Relaxed structures from a DFT study of an O vacancy in a stack of monoclinic HfO2(010) between TiN(001) electrodes with 3.7 more O per nm²

They can include metastable forms and reference structures, such as a clean host or a free molecule. Learned potentials proposed many of the starting structures, and made any amorphous part.

A periodic cell (Hf56N60O119Ti60), relaxed in r2SCAN:
295
Lattice="10.59 0 0 3.6134 10.0883 0 -0.6001 1.0899 30.2853" pbc="T T T"
N 2.929 3.763 0.039
Ti 3.289 5.891 -0.003
N 5.924 9.674 0.041
N 4.673 1.221 0.082
N 11.139 2.071 0.107
N 7.023 2.886 0.095
N 9.381 4.546 0.098
N 11.792 6.216 0.089
N 7.655 7.096 0.096
N 3.527 7.962 0.084
N 10.009 8.752 0.122
N 5.302 5.441 0.163
Ti 8.771 0.362 2.123
N 6.722 0.789 2.115
N 2.605 1.647 2.122
Ti 11.136 2.063 2.146
N 9.083 2.462 2.126
N 4.971 3.311 2.122
N 11.454 4.152 2.124
N 3.235 5.847 2.135
N 9.707 6.659 2.126
N 5.598 7.542 2.115
N 12.068 8.35 2.122
N 7.965 9.203 2.138
N 3.849 10.049 2.111
Ti 4.675 1.198 2.166
Ti 7.02 2.899 2.179
Ti 2.917 3.743 2.172
Ti 9.39 4.552 2.179
N 7.339 4.992 2.151
Ti 5.298 5.427 2.203
Ti 11.765 6.244 2.185
Ti 7.649 7.102 2.195
Ti 3.544 7.955 2.177
Ti 10.006 8.769 2.178
Ti 5.912 9.65 2.163
Ti 4.966 3.306 4.247
Ti 5.593 7.535 4.238
N 8.771 0.369 4.264
Ti 6.721 0.783 4.269
N 4.658 1.212 4.271
Ti 2.596 1.642 4.273
N 11.136 2.056 4.279
Ti 9.086 2.458 4.271
N 7.025 2.887 4.277
N 2.914 3.739 4.27
Ti 11.454 4.145 4.293
N 9.393 4.566 4.274
Ti 7.336 4.979 4.305
N 5.283 5.418 4.276
Ti 3.229 5.846 4.286
N 11.76 6.256 4.271
Ti 9.7 6.668 4.261
N 7.647 7.095 4.267
N 3.537 7.948 4.271
Ti 12.067 8.367 4.253
N 10.016 8.774 4.272
Ti 7.964 9.207 4.296
N 5.904 9.626 4.265
Ti 3.843 10.055 4.273
Ti 5.282 5.411 6.348
Ti 7.631 7.086 6.34
Ti 8.769 0.363 6.396
N 6.711 0.778 6.42
Ti 4.642 1.227 6.374
N 2.596 1.635 6.426
Ti 0.544 2.062 6.422
N 9.079 2.464 6.432
Ti 7.017 2.864 6.379
N 4.965 3.31 6.405
Ti 2.925 3.742 6.364
N 11.452 4.162 6.422
Ti 9.384 4.559 6.366
N 7.332 4.972 6.428
N 3.223 5.854 6.415
Ti 11.754 6.268 6.357
N 9.694 6.667 6.409
N 5.59 7.521 6.394
Ti 3.541 7.963 6.367
N 12.067 8.361 6.422
Ti 10.013 8.77 6.371
N 7.96 9.201 6.42
Ti 5.911 9.614 6.363
N 3.847 10.051 6.417
N 8.766 0.355 8.433
N 2.922 3.76 8.42
N 5.275 5.418 8.445
N 7.625 7.074 8.384
N 5.908 9.627 8.444
N 4.644 1.205 8.458
Ti 2.586 1.601 8.548
N 7.004 2.84 8.507
Ti 11.483 4.25 8.543
N 9.401 4.552 8.459
Ti 3.261 5.909 8.529
N 11.727 6.293 8.452
Ti 9.644 6.622 8.542
N 3.55 7.969 8.466
N 10.003 8.75 8.516
Ti 7.969 9.229 8.547
Ti 6.727 0.797 8.558
N 0.55 2.089 8.647
Ti 9.11 2.481 8.576
Ti 7.299 4.924 8.558
Ti 5.686 7.498 8.631
Ti 11.995 8.335 8.634
Ti 3.83 9.984 8.556
Ti 4.885 3.323 8.655
O 3.18 6.284 10.447
O 9.282 6.657 10.443
O 4.878 3.27 10.471
O 11.767 4.26 10.531
O 7.326 4.562 10.486
O 5.755 7.579 10.453
O 8.148 9.288 10.517
O 6.95 0.762 10.593
O 2.398 1.528 10.616
O 9.164 2.245 10.585
O 11.842 8.522 10.609
O 3.642 9.926 10.555
Hf 0.595 2.411 11.091
Hf 6.54 2.712 11.321
Hf 9.845 8.389 11.345
Hf 4.088 7.966 11.352
Hf 12.421 10.412 11.604
Hf 8.132 5.648 11.949
Hf 7.139 10.479 11.877
Hf 2.56 5.131 11.971
O 5.155 1.473 12.471
O 10.409 1.425 12.682
O 4.156 6.488 12.735
O 9.64 6.788 12.796
O 5.677 9.125 12.781
O 3.001 9.019 12.949
O 11.007 9.226 12.915
O 7.738 1.658 13.033
O 1.166 3.851 13.002
O 6.54 4.037 12.952
O 9.094 4.268 13.032
O 8.38 9.127 13.05
O 3.778 4.026 13.115
O 12.208 6.429 13.184
O 6.89 6.569 13.189
O 2.542 1.419 13.402
Hf 5.248 5.36 13.954
Hf 10.578 5.384 13.991
Hf 4.473 10.408 13.96
Hf 9.732 10.522 13.952
Hf 7.89 3.215 14.423
Hf 12.328 8.132 14.357
Hf 7.047 8.207 14.387
Hf 2.565 3.123 14.511
O 6.194 2.115 15.122
O 5.395 7.084 15.156
O 10.703 7.083 15.222
O 0.863 1.984 15.303
O 3.206 9.541 15.474
O 11.155 9.547 15.489
O 8.513 9.627 15.525
O 1.362 4.525 15.588
O 4.042 4.535 15.562
O 9.34 4.495 15.552
O 6.697 4.558 15.578
O 5.86 9.541 15.552
O 2.73 7.112 15.85
O 8.042 7.152 15.852
O 3.572 2.072 15.959
O 8.744 2.064 15.97
Hf 5.264 3.149 16.607
Hf 10.516 3.135 16.643
Hf 4.457 8.131 16.576
Hf 9.714 8.227 16.551
Hf 12.53 10.34 16.845
Hf 2.646 5.414 17.015
Hf 7.958 5.454 17.016
Hf 7.125 10.44 17.022
O 4.366 6.464 17.734
O 9.656 6.543 17.746
O 5.279 1.427 17.764
O 10.223 1.488 17.939
O 6.544 4.002 18.116
O 1.2 4.05 18.1
O 3.064 9.035 18.116
O 5.68 9.072 18.08
O 11.033 9.452 18.087
O 3.862 4.027 18.16
O 9.145 4.088 18.2
O 8.327 9.05 18.171
O 2.492 1.452 18.443
O 6.999 6.463 18.497
O 12.29 6.54 18.468
Hf 5.266 5.409 19.189
Hf 10.605 5.475 19.194
Hf 4.448 10.459 19.199
Hf 9.624 10.414 19.301
Hf 2.584 3.157 19.625
Hf 7.012 8.172 19.635
Hf 12.36 8.233 19.643
Hf 7.909 3.394 19.735
O 6.311 2.114 20.215
O 5.306 7.122 20.323
O 10.619 7.206 20.302
O 0.926 2.075 20.376
O 4.024 4.538 20.667
O 1.369 4.555 20.741
O 9.321 4.622 20.717
O 3.169 9.592 20.652
O 5.801 9.573 20.739
O 8.422 9.568 20.677
O 11.097 9.642 20.725
O 6.67 4.594 20.789
O 3.589 2.056 21.002
O 8.869 2.105 20.955
O 2.673 7.137 21.073
O 7.97 7.139 21.098
Hf 5.225 3.162 21.796
Hf 10.544 3.17 21.798
Hf 4.371 8.194 21.803
Hf 9.675 8.203 21.831
Hf 7.049 10.467 22.229
Hf 12.378 10.513 22.221
Hf 2.628 5.415 22.252
Hf 7.924 5.494 22.319
O 5.178 1.439 22.839
O -0.127 1.484 22.954
O 4.317 6.486 22.962
O 9.62 6.534 22.987
O 10.959 9.097 23.246
O 1.211 4.023 23.281
O 3.853 3.979 23.274
O 6.491 4.078 23.283
O 9.162 4.075 23.342
O 2.98 9.106 23.282
O 5.619 9.07 23.269
O 8.268 9.095 23.269
O 7.818 1.536 23.571
O 1.629 6.516 23.6
O 2.501 1.428 23.674
O 6.951 6.538 23.693
Hf 9.755 10.499 24.34
Hf 5.284 5.415 24.417
Hf 10.608 5.411 24.425
Hf 4.405 10.407 24.406
Hf 7.89 3.214 24.839
Hf 12.333 8.209 24.83
Hf 2.607 3.095 24.855
Hf 7.067 8.269 24.88
O 6.164 2.126 25.419
O 5.437 7.042 25.641
O 10.708 7.159 25.622
O 8.548 9.576 25.729
O 0.987 1.867 25.803
O 3.967 4.481 25.76
O 3.215 9.346 25.803
O 11.156 9.76 25.846
O 1.334 4.383 25.888
O 9.35 4.584 25.875
O 5.773 9.576 25.882
O 2.7 6.819 26.023
O 8.899 2.098 26.143
O 6.682 4.495 26.062
O 8.166 7.125 26.081
O 3.564 2.05 26.347
Hf 9.766 8.434 26.848
Hf 5.198 3.126 26.946
Hf 4.198 7.973 26.876
Hf 10.496 3.195 27.223
Hf 8.175 5.616 27.42
Hf 2.498 5.229 27.459
Hf 5.797 10.902 27.499
Hf 8.114 1.063 27.691
O 10.119 1.27 28.24
O 6.336 1.982 28.2
O 1.761 2.742 28.24
O 11.119 5.08 28.217
O 8.701 3.716 28.276
O 4.177 4.317 28.305
O 5.006 9.051 28.345
O 11.149 9.312 28.299
O 6.546 6.034 28.381
O 3.053 6.952 28.381
O 9.132 7.287 28.373
O 7.456 10.343 28.358
N 8.164 1.426 30.189
Ti 10.931 5.269 30.178
Ti 6.641 6.107 30.197
Ti 7.449 10.281 30.17
Ti 3.209 11.124 30.246
Ti 6.139 1.915 30.273
Ti 1.987 2.714 30.268
Ti 8.502 3.626 30.267
Ti 4.359 4.371 30.276
Ti 9.067 7.684 30.281
Ti 5.031 8.685 30.268
Ti 11.434 9.351 30.28

A periodic cell (Hf56N60O119Ti60, net moment 1 μB), relaxed in r2SCAN:
295
Lattice="10.59 0 0 3.6134 10.0883 0 -0.6001 1.0899 30.2853" pbc="T T T"
N 4.672 1.219 0.086
N 11.138 2.072 0.11
N 7.022 2.886 0.094
N 2.928 3.759 0.055
N 9.386 4.548 0.117
N 11.79 6.211 0.091
N 7.655 7.094 0.097
N 3.526 7.963 0.082
N 10.009 8.751 0.126
N 5.919 9.67 0.058
N 5.301 5.44 0.165
Ti 8.768 0.362 2.134
N 6.72 0.791 2.113
N 2.604 1.646 2.121
N 9.082 2.465 2.124
N 4.969 3.312 2.121
N 11.454 4.152 2.127
N 3.234 5.847 2.131
N 9.706 6.659 2.124
N 5.597 7.543 2.113
N 12.066 8.349 2.118
N 7.964 9.204 2.139
N 3.846 10.051 2.108
Ti 4.673 1.199 2.17
Ti 11.135 2.067 2.151
Ti 7.02 2.902 2.181
Ti 2.915 3.745 2.175
Ti 9.392 4.556 2.183
N 7.338 4.994 2.151
Ti 5.296 5.429 2.203
Ti 11.765 6.241 2.187
Ti 7.649 7.102 2.195
Ti 3.541 7.954 2.178
Ti 10.005 8.768 2.181
Ti 5.91 9.648 2.167
Ti 4.966 3.309 4.25
Ti 5.593 7.538 4.239
Ti 12.065 8.371 4.243
N 8.77 0.373 4.266
Ti 6.719 0.787 4.269
N 4.657 1.216 4.271
Ti 2.595 1.644 4.275
N 11.135 2.058 4.277
Ti 9.085 2.461 4.269
N 7.025 2.89 4.277
N 2.913 3.742 4.27
Ti 11.453 4.148 4.301
N 9.393 4.569 4.275
Ti 7.335 4.982 4.304
N 5.282 5.421 4.276
Ti 3.229 5.849 4.279
N 11.759 6.26 4.271
Ti 9.699 6.671 4.265
N 7.646 7.098 4.266
N 3.535 7.951 4.268
N 10.015 8.777 4.273
Ti 7.962 9.21 4.294
N 5.903 9.629 4.266
Ti 3.843 10.058 4.275
Ti 5.279 5.417 6.348
Ti 7.631 7.09 6.34
Ti 8.769 0.364 6.392
N 6.71 0.785 6.422
Ti 4.641 1.232 6.373
N 2.594 1.64 6.431
Ti 0.546 2.069 6.411
N 9.081 2.468 6.436
Ti 7.017 2.871 6.376
N 4.964 3.316 6.405
Ti 2.923 3.751 6.362
N 11.451 4.17 6.425
Ti 9.387 4.564 6.365
N 7.33 4.977 6.43
N 3.222 5.86 6.419
Ti 11.753 6.278 6.355
N 9.694 6.672 6.412
N 5.59 7.526 6.393
Ti 3.536 7.963 6.36
N 12.063 8.366 6.417
Ti 10.012 8.775 6.368
N 7.958 9.207 6.422
Ti 5.907 9.618 6.362
N 3.845 10.054 6.42
N 8.766 0.359 8.433
N 2.918 3.768 8.418
N 5.273 5.425 8.445
N 7.626 7.079 8.378
N 3.542 7.972 8.43
N 5.906 9.633 8.449
N 4.642 1.212 8.457
N 7.007 2.849 8.488
Ti 11.49 4.256 8.549
N 9.401 4.556 8.461
N 11.728 6.307 8.453
N 9.999 8.759 8.492
Ti 6.733 0.817 8.568
Ti 2.569 1.605 8.56
N 0.554 2.093 8.609
Ti 9.132 2.489 8.598
Ti 7.297 4.92 8.566
Ti 3.262 5.932 8.562
Ti 9.636 6.626 8.553
Ti 5.691 7.5 8.636
Ti 7.969 9.245 8.556
Ti 3.823 9.978 8.567
Ti 4.874 3.33 8.654
Ti 11.982 8.34 8.679
O 9.264 6.655 10.449
O 5.795 7.57 10.449
O 4.854 3.275 10.464
O 11.781 4.316 10.519
O 7.314 4.553 10.483
O 3.216 6.34 10.46
O 8.151 9.306 10.517
O 6.967 0.817 10.579
O 2.361 1.548 10.623
O 9.231 2.258 10.585
O 11.771 8.533 10.606
O 3.613 9.863 10.551
Hf 0.616 2.496 11.198
Hf 6.502 2.72 11.353
Hf 4.19 8.013 11.45
Hf 9.807 8.376 11.392
Hf 12.421 10.423 11.617
Hf 7.124 10.497 11.885
Hf 2.567 5.191 11.981
Hf 8.103 5.639 11.962
O 5.139 1.483 12.477
O 10.389 1.422 12.702
O 4.142 6.504 12.78
O 9.599 6.798 12.814
O 5.639 9.13 12.759
O 10.99 9.242 12.922
O 7.724 1.675 13.017
O 1.163 3.85 12.963
O 6.543 4.065 12.95
O 9.103 4.268 13.017
O 2.979 9.037 12.974
O 3.772 4.05 13.11
O 8.35 9.142 13.052
O 12.187 6.456 13.19
O 6.871 6.585 13.194
O 2.524 1.422 13.388
Hf 5.247 5.364 13.987
Hf 10.572 5.403 14
Hf 4.445 10.414 14.007
Hf 9.722 10.521 13.977
Hf 7.901 3.217 14.43
Hf 7.049 8.2 14.429
Hf 12.32 8.171 14.409
Hf 2.573 3.126 14.512
O 6.193 2.125 15.114
O 5.382 7.099 15.173
O 10.697 7.098 15.222
O 0.875 2.01 15.264
O 9.336 4.516 15.535
O 3.171 9.568 15.515
O 5.847 9.552 15.546
O 8.502 9.615 15.524
O 11.136 9.583 15.508
O 1.367 4.535 15.566
O 4.044 4.532 15.566
O 6.696 4.558 15.57
O 3.565 2.071 15.949
O 8.773 2.07 15.924
O 2.72 7.11 15.857
O 8.026 7.138 15.86
Hf 5.266 3.149 16.612
Hf 10.519 3.14 16.623
Hf 4.424 8.152 16.59
Hf 9.71 8.219 16.578
Hf 2.646 5.411 17.029
Hf 7.951 5.437 17.035
Hf 7.12 10.442 17.034
Hf 12.445 10.4 16.957
O 5.269 1.418 17.74
O 4.351 6.474 17.748
O 9.648 6.512 17.746
O 10.347 1.467 17.851
O 1.205 4.037 18.088
O 6.525 4.02 18.1
O 3.032 9.054 18.141
O 5.67 9.072 18.076
O 10.994 9.248 18.065
O 3.864 4.023 18.164
O 9.142 4.048 18.172
O 8.322 9.054 18.16
O 2.532 1.436 18.478
O 6.995 6.477 18.491
O 12.291 6.506 18.482
Hf 5.278 5.409 19.195
Hf 10.589 5.439 19.194
Hf 9.699 10.439 19.248
Hf 4.449 10.455 19.199
Hf 2.584 3.154 19.627
Hf 7.032 8.187 19.628
Hf 12.353 8.204 19.642
Hf 7.891 3.251 19.676
O 6.223 2.105 20.273
O 5.325 7.12 20.332
O 10.621 7.164 20.313
O 0.9 2.076 20.352
O 1.363 4.542 20.745
O 4.018 4.543 20.671
O 9.314 4.567 20.688
O 3.183 9.578 20.665
O 5.816 9.573 20.737
O 8.456 9.585 20.664
O 11.116 9.607 20.73
O 6.671 4.552 20.761
O 8.855 2.076 21.002
O 3.542 2.08 21.051
O 2.683 7.124 21.077
O 7.981 7.135 21.081
Hf 5.224 3.16 21.785
Hf 10.532 3.156 21.788
Hf 4.382 8.186 21.79
Hf 9.68 8.2 21.803
Hf 2.624 5.405 22.241
Hf 7.063 10.464 22.218
Hf 12.386 10.485 22.223
Hf 7.924 5.463 22.266
O 5.168 1.446 22.869
O -0.119 1.468 22.96
O 4.314 6.482 22.963
O 9.619 6.516 22.968
O 1.203 4.011 23.285
O 3.842 3.99 23.291
O 6.488 4.062 23.282
O 9.156 4.063 23.329
O 2.99 9.087 23.294
O 5.629 9.059 23.265
O 8.278 9.084 23.261
O 10.96 9.08 23.258
O 7.822 1.511 23.585
O 1.63 6.505 23.604
O 2.506 1.41 23.687
O 6.953 6.516 23.664
Hf 9.753 10.486 24.326
Hf 5.28 5.413 24.39
Hf 10.6 5.409 24.399
Hf 4.411 10.397 24.395
Hf 2.607 3.093 24.835
Hf 7.893 3.202 24.814
Hf 12.343 8.197 24.823
Hf 7.075 8.251 24.845
O 6.186 2.102 25.443
O 5.454 7.025 25.635
O 10.725 7.145 25.626
O 8.553 9.556 25.724
O 0.994 1.847 25.813
O 3.979 4.469 25.768
O 3.217 9.342 25.811
O 1.34 4.368 25.889
O 9.358 4.572 25.864
O 5.78 9.547 25.878
O 11.162 9.755 25.866
O 2.731 6.811 26.011
O 8.916 2.1 26.127
O 6.693 4.481 26.069
O 8.181 7.106 26.051
O 3.574 2.039 26.339
Hf 9.763 8.406 26.841
Hf 5.204 3.113 26.937
Hf 4.224 7.976 26.863
Hf 10.496 3.185 27.206
Hf 2.523 5.236 27.423
Hf 8.131 5.592 27.37
Hf 5.829 10.894 27.467
Hf 8.094 1.02 27.621
O 10.066 1.262 28.244
O 6.354 1.975 28.205
O 1.746 2.701 28.25
O 11.155 5.075 28.219
O 8.718 3.749 28.281
O 4.173 4.305 28.308
O 5.015 9.059 28.346
O 11.137 9.289 28.309
O 6.531 6.038 28.381
O 3.063 6.955 28.377
O 9.114 7.264 28.368
O 7.474 10.341 28.364
Ti 10.938 5.268 30.143
N 8.159 1.428 30.223
Ti 6.637 6.108 30.191
Ti 7.454 10.28 30.172
Ti 3.193 11.12 30.227
Ti 6.146 1.917 30.267
Ti 1.98 2.703 30.258
Ti 8.505 3.632 30.259
Ti 4.357 4.364 30.269
Ti 2.692 6.983 30.272
Ti 9.066 7.675 30.262
Ti 5.031 8.69 30.259
Ti 11.426 9.353 30.276

A periodic cell (Hf56N60O119Ti60), relaxed in HSE06:
295
Lattice="10.59 0 0 3.6134 10.0883 0 -0.6001 1.0899 30.2853" pbc="T T T"
Ti 6.755 0.857 0.018
Ti 2.549 1.567 0.004
Ti 9.118 2.565 0.01
Ti 4.936 3.258 0.032
Ti 3.305 5.92 0
Ti 9.661 6.566 0.006
Ti 5.636 7.631 0
N 8.743 0.359 0.096
N 4.67 1.218 0.14
N 11.137 2.064 0.136
N 7.015 2.892 0.137
N 2.932 3.758 0.107
N 11.792 6.221 0.112
N 7.654 7.096 0.12
N 3.515 7.977 0.1
N 5.898 9.665 0.133
N 9.392 4.548 0.16
N 5.297 5.445 0.19
N 10.01 8.755 0.17
N 6.719 0.796 2.122
N 2.6 1.644 2.115
N 9.084 2.476 2.119
N 4.965 3.317 2.123
N 11.459 4.157 2.119
N 3.234 5.856 2.123
N 9.707 6.658 2.12
N 5.595 7.546 2.111
N 12.064 8.347 2.114
N 7.965 9.202 2.149
N 3.837 10.052 2.111
Ti 8.773 0.359 2.203
Ti 4.663 1.195 2.217
Ti 11.133 2.063 2.198
Ti 7.027 2.916 2.221
Ti 2.907 3.755 2.208
Ti 9.402 4.57 2.221
N 7.336 4.998 2.153
Ti 5.291 5.443 2.226
Ti 11.77 6.24 2.219
Ti 7.65 7.102 2.22
Ti 3.527 7.968 2.213
Ti 10.015 8.76 2.224
Ti 5.895 9.637 2.21
Ti 9.084 2.464 4.246
Ti 4.967 3.311 4.246
Ti 5.603 7.539 4.236
Ti 12.063 8.375 4.248
N 8.77 0.377 4.272
Ti 6.715 0.792 4.278
N 4.659 1.218 4.271
Ti 2.603 1.643 4.263
N 11.138 2.059 4.269
N 7.027 2.894 4.279
N 2.918 3.744 4.263
Ti 11.458 4.148 4.293
N 9.394 4.572 4.274
Ti 7.328 4.984 4.305
N 5.285 5.424 4.274
Ti 3.241 5.848 4.279
N 11.76 6.262 4.271
Ti 9.69 6.676 4.262
N 7.646 7.1 4.268
N 3.537 7.952 4.267
N 10.013 8.78 4.279
Ti 7.964 9.213 4.295
N 5.904 9.63 4.262
Ti 3.847 10.059 4.295
Ti 8.775 0.372 6.343
Ti 4.654 1.241 6.324
Ti 0.545 2.077 6.338
Ti 7.036 2.887 6.331
Ti 2.916 3.764 6.317
Ti 9.404 4.555 6.328
Ti 5.281 5.421 6.321
Ti 11.751 6.283 6.322
Ti 7.64 7.081 6.315
Ti 3.529 7.953 6.32
Ti 10.024 8.769 6.333
Ti 5.904 9.607 6.32
N 6.718 0.791 6.426
N 2.599 1.639 6.419
N 9.094 2.472 6.43
N 4.966 3.322 6.392
N 11.457 4.176 6.427
N 7.336 4.978 6.431
N 3.224 5.866 6.421
N 9.697 6.668 6.418
N 5.595 7.525 6.388
N 12.062 8.367 6.422
N 7.966 9.206 6.418
N 3.847 10.048 6.422
N 8.771 0.371 8.405
N 4.647 1.218 8.402
N 0.574 2.076 8.443
N 7.033 2.858 8.409
N 2.921 3.769 8.372
N 9.417 4.546 8.441
N 5.277 5.427 8.421
N 11.729 6.302 8.43
N 7.634 7.078 8.351
N 3.539 7.975 8.382
N 9.999 8.766 8.434
N 5.916 9.632 8.404
Ti 6.769 0.869 8.536
Ti 2.562 1.579 8.523
Ti 7.295 4.892 8.54
Ti 3.27 5.957 8.537
Ti 9.626 6.604 8.54
Ti 7.994 9.267 8.51
Ti 3.814 9.958 8.532
Ti 9.195 2.499 8.65
Ti 4.846 3.336 8.597
Ti 11.524 4.249 8.551
Ti 5.716 7.506 8.598
Ti 11.953 8.343 8.667
O 4.803 3.258 10.398
O 3.207 6.383 10.438
O 9.253 6.648 10.429
O 5.796 7.609 10.405
O 7.014 0.962 10.527
O 2.367 1.493 10.517
O 9.45 2.256 10.544
O 1.254 4.251 10.5
O 7.304 4.502 10.469
O 8.188 9.343 10.486
O 3.594 9.825 10.51
O 11.699 8.571 10.566
Hf 0.775 2.485 11.408
Hf 6.379 2.74 11.412
Hf 4.205 8.031 11.439
Hf 9.782 8.354 11.418
Hf 12.419 10.468 11.59
Hf 8.068 5.623 11.948
Hf 7.105 10.468 11.857
Hf 2.552 5.263 11.981
O 5.059 1.494 12.515
O 10.27 1.422 12.752
O 4.126 6.525 12.769
O 9.548 6.809 12.811
O 5.636 9.17 12.759
O 2.962 9.043 12.938
O 10.973 9.278 12.908
O 7.658 1.715 12.981
O 1.13 3.938 12.975
O 6.515 4.108 12.957
O 9.077 4.298 13.03
O 8.325 9.155 13.037
O 2.299 1.586 13.115
O 3.739 4.094 13.095
O 12.153 6.508 13.181
O 6.845 6.603 13.172
Hf 5.227 5.393 14.002
Hf 10.545 5.45 14.017
Hf 4.394 10.406 14.011
Hf 9.716 10.52 14
Hf 7.896 3.225 14.433
Hf 7.047 8.188 14.444
Hf 12.32 8.22 14.436
Hf 2.553 3.144 14.499
O 6.207 2.124 15.12
O 0.902 2.013 15.239
O 5.375 7.116 15.178
O 10.697 7.129 15.222
O 9.335 4.528 15.535
O 3.168 9.543 15.482
O 5.842 9.572 15.508
O 8.489 9.595 15.512
O 11.12 9.616 15.531
O 1.37 4.532 15.559
O 4.037 4.522 15.563
O 6.688 4.554 15.568
O 3.581 2.04 15.855
O 8.805 2.077 15.88
O 2.711 7.101 15.85
O 8.021 7.122 15.855
Hf 5.26 3.145 16.61
Hf 10.521 3.139 16.611
Hf 4.383 8.174 16.59
Hf 9.695 8.214 16.598
Hf 2.644 5.42 17.041
Hf 7.945 5.427 17.048
Hf 7.101 10.448 17.027
Hf 12.34 10.506 17.084
O 5.199 1.427 17.738
O 10.379 1.469 17.812
O 4.33 6.486 17.757
O 9.632 6.498 17.753
O 1.205 4.037 18.086
O 6.51 4.035 18.094
O 2.992 9.091 18.141
O 5.649 9.085 18.062
O 8.298 9.064 18.141
O 10.956 9.151 18.069
O 3.86 4.025 18.16
O 9.14 4.036 18.159
O 2.515 1.445 18.461
O 6.983 6.487 18.486
O 12.28 6.495 18.489
Hf 5.288 5.413 19.198
Hf 10.581 5.424 19.198
Hf 4.436 10.458 19.191
Hf 9.741 10.474 19.2
Hf 2.587 3.144 19.625
Hf 7.884 3.133 19.619
Hf 7.042 8.196 19.625
Hf 12.339 8.2 19.639
O 6.2 2.086 20.308
O 5.345 7.121 20.338
O 10.632 7.136 20.328
O 0.902 2.071 20.35
O 4.024 4.533 20.675
O 9.33 4.537 20.688
O 3.187 9.571 20.671
O 5.823 9.574 20.729
O 8.47 9.578 20.675
O 1.375 4.522 20.75
O 6.672 4.514 20.761
O 11.121 9.572 20.755
O 8.857 2.073 21.042
O 3.551 2.078 21.066
O 2.699 7.118 21.072
O 7.996 7.123 21.07
Hf 10.535 3.144 21.789
Hf 5.234 3.157 21.788
Hf 4.388 8.186 21.779
Hf 9.685 8.194 21.79
Hf 2.633 5.404 22.226
Hf 7.94 5.436 22.228
Hf 7.084 10.458 22.212
Hf 12.389 10.478 22.224
O -0.124 1.459 22.98
O 5.149 1.477 22.961
O 4.315 6.488 22.965
O 9.619 6.504 22.974
O 1.21 4.005 23.298
O 3.844 4.011 23.303
O 6.492 4.037 23.316
O 9.167 4.06 23.336
O 3 9.081 23.291
O 5.647 9.059 23.257
O 8.297 9.088 23.273
O 10.96 9.078 23.276
O 7.806 1.506 23.602
O 1.636 6.488 23.608
O 6.959 6.493 23.65
O 2.502 1.408 23.683
Hf 9.776 10.466 24.336
Hf 5.285 5.422 24.377
Hf 10.602 5.403 24.398
Hf 4.432 10.391 24.388
Hf 2.616 3.091 24.823
Hf 7.933 3.203 24.818
Hf 7.103 8.216 24.827
Hf 12.378 8.168 24.811
O 10.77 7.107 25.65
O 6.416 1.94 25.715
O 5.485 7.008 25.652
O 8.589 9.518 25.74
O 1.062 1.811 25.842
O 4.006 4.456 25.783
O 3.255 9.318 25.797
O 1.359 4.335 25.917
O 9.367 4.57 25.883
O 5.816 9.505 25.868
O 11.201 9.676 25.857
O 2.783 6.805 26.016
O 9.036 2.104 26.079
O 6.694 4.441 26.068
O 8.207 7.085 26.058
O 3.659 2.029 26.305
Hf 4.265 7.99 26.877
Hf 9.779 8.351 26.851
Hf 5.224 3.145 26.969
Hf 10.503 3.145 27.236
Hf 7.944 1.041 27.426
Hf 2.548 5.26 27.407
Hf 8.125 5.581 27.388
Hf 5.952 10.872 27.412
O 9.861 1.269 28.284
O 6.349 2.033 28.31
O 1.705 2.562 28.298
O 8.738 3.789 28.316
O 4.141 4.271 28.338
O 11.222 5.042 28.259
O 11.077 9.362 28.329
O 6.534 6.004 28.421
O 3.079 6.966 28.397
O 9.123 7.23 28.391
O 5.029 9.111 28.357
O 7.528 10.359 28.428
Ti 10.968 5.271 30.16
Ti 6.615 6.107 30.229
Ti 7.484 10.278 30.23
Ti 3.138 11.114 30.178
Ti 11.398 9.364 30.278
